Relaxed structures: Fm-3m Ag(100) on Pm-3m Mg3NF3(100)

2 cells of Ag(100) on 1 of Mg3NF3(100), with [010] along [010]; the film is strained by +2.4% and +2.4% in the plane and −3.4% along its normal. The learned potential PET-MAD placed the film on the substrate, for up to three pairs of terminations. DFT then relaxed up to 6 Å on each side of the interface, with the rest of the substrate held and the rest of the film rigid, and the same atoms of each slab alone.

The interface (12 Ag, 15 F, 15 Mg and 5 N atoms), relaxed in r2SCAN+rVV10:
47
Lattice="4.1812 0 0 0 4.1812 0 0 0 44.8" pbc="T T F"
F 4.176 2.088 6.826
F 2.084 4.179 6.825
Mg 2.087 2.087 6.895
N 2.087 2.088 8.948
Mg 4.178 2.087 8.922
Mg 2.085 4.179 8.92
F 4.178 4.179 8.96
Mg 2.089 2.089 11.039
F 4.179 2.089 11.039
F 2.087 4.18 11.04
F 0 0 13.135
Mg 2.091 0 13.135
Mg 0 2.091 13.135
N 2.091 2.091 13.135
F 2.091 0 15.226
F 0 2.091 15.226
Mg 2.091 2.091 15.226
F 0 0 17.316
Mg 2.091 0 17.316
Mg 0 2.091 17.316
N 2.091 2.091 17.316
F 2.091 0 19.407
F 0 2.091 19.407
Mg 2.091 2.091 19.407
F 0 0 21.505
Mg 2.091 0 21.506
Mg 0 2.091 21.506
N 2.091 2.091 21.504
F 2.091 0.001 23.608
F 0.001 2.091 23.608
Mg 2.091 2.091 23.594
F 0.001 0.001 25.601
Mg 2.092 0.001 25.732
Mg 0.001 2.092 25.732
N 2.091 2.092 25.698
Ag 2.095 2.098 28.144
Ag 0.004 0.007 28.384
Ag 2.095 0.007 30.223
Ag 0.004 2.098 30.223
Ag 0.005 0.008 32.17
Ag 2.095 2.099 32.167
Ag 2.095 0.008 34.16
Ag 0.005 2.099 34.16
Ag 0.001 0.007 36.143
Ag 2.092 2.098 36.143
Ag 2.091 0.009 38.075
Ag 0 2.099 38.075

The strained slab of Fm-3m Ag(100) alone (12 Ag atoms), relaxed in r2SCAN+rVV10:
12
Lattice="4.1812 0 0 0 4.1812 0 0 0 23.04" pbc="T T F"
Ag 0.009 0.015 6.633
Ag 2.099 2.106 6.633
Ag 2.1 0.015 8.573
Ag 0.009 2.105 8.573
Ag 0.01 0.014 10.521
Ag 2.1 2.105 10.521
Ag 2.101 0.014 12.505
Ag 0.011 2.105 12.505
Ag 0.007 0.013 14.487
Ag 2.098 2.104 14.487
Ag 2.097 0.015 16.42
Ag 0.006 2.105 16.42

The interface (12 Ag, 15 F, 15 Mg and 5 N atoms), relaxed in r2SCAN+rVV10:
47
Lattice="4.1812 0 0 0 4.1812 0 0 0 44.8" pbc="T T F"
F 4.177 4.178 6.663
N 2.085 2.088 6.912
Mg 4.176 2.087 6.873
Mg 2.086 4.178 6.874
Mg 2.087 2.088 9.004
F 4.178 2.087 9.011
F 2.086 4.179 9.011
F 0 0 11.117
N 2.09 2.09 11.113
Mg 4.18 2.089 11.106
Mg 2.091 4.18 11.105
F 2.091 0 13.208
F 0 2.091 13.208
Mg 2.091 2.091 13.208
F 0 0 15.298
Mg 2.091 0 15.298
Mg 0 2.091 15.298
N 2.091 2.091 15.298
F 2.091 0 17.389
F 0 2.091 17.389
Mg 2.091 2.091 17.389
F 0 0 19.48
Mg 2.091 0 19.48
Mg 0 2.091 19.48
N 2.091 2.091 19.48
F 2.091 0 21.579
F 0 2.091 21.579
Mg 2.091 2.091 21.577
F 0 0 23.661
Mg 2.091 0 23.681
Mg 0.001 2.091 23.681
N 2.091 2.091 23.675
Mg 2.091 2.091 25.746
F 2.092 0 25.778
F 0 2.091 25.778
Ag 2.1 0.01 28.403
Ag 0.01 2.099 28.403
Ag 2.101 2.1 30.318
Ag 0.01 0.009 30.352
Ag 2.101 0.009 32.284
Ag 0.011 2.1 32.284
Ag 0.011 0.009 34.272
Ag 2.101 2.1 34.272
Ag 2.098 0.008 36.254
Ag 0.007 2.099 36.254
Ag 0.006 0.01 38.186
Ag 2.097 2.101 38.186

The slab of Pm-3m Mg3NF3(100) alone (15 F, 15 Mg and 5 N atoms), relaxed in r2SCAN+rVV10:
35
Lattice="4.1812 0 0 0 4.1812 0 0 0 33.6" pbc="T T F"
F 4.177 4.178 7.237
Mg 4.176 2.087 7.447
Mg 2.086 4.178 7.448
N 2.085 2.088 7.486
Mg 2.087 2.088 9.578
F 4.178 2.087 9.584
F 2.086 4.179 9.585
F 0 0 11.691
N 2.09 2.09 11.686
Mg 4.18 2.089 11.68
Mg 2.091 4.18 11.678
F 2.091 0 13.781
F 0 2.091 13.781
Mg 2.091 2.091 13.781
F 0 0 15.872
Mg 2.091 0 15.872
Mg 0 2.091 15.872
N 2.091 2.091 15.872
F 2.091 0 17.963
F 0 2.091 17.963
Mg 2.091 2.091 17.963
F 0 0 20.053
Mg 2.091 0 20.053
Mg 0 2.091 20.053
N 2.091 2.091 20.053
Mg 2.091 2.091 22.15
F 2.091 0.001 22.156
F 0.001 2.092 22.156
F 0.002 0.001 24.243
N 2.092 2.092 24.244
Mg 2.092 0.001 24.264
Mg 0.002 2.092 24.264
Mg 2.093 2.092 26.284
F 2.092 0.001 26.382
F 0.002 2.094 26.382
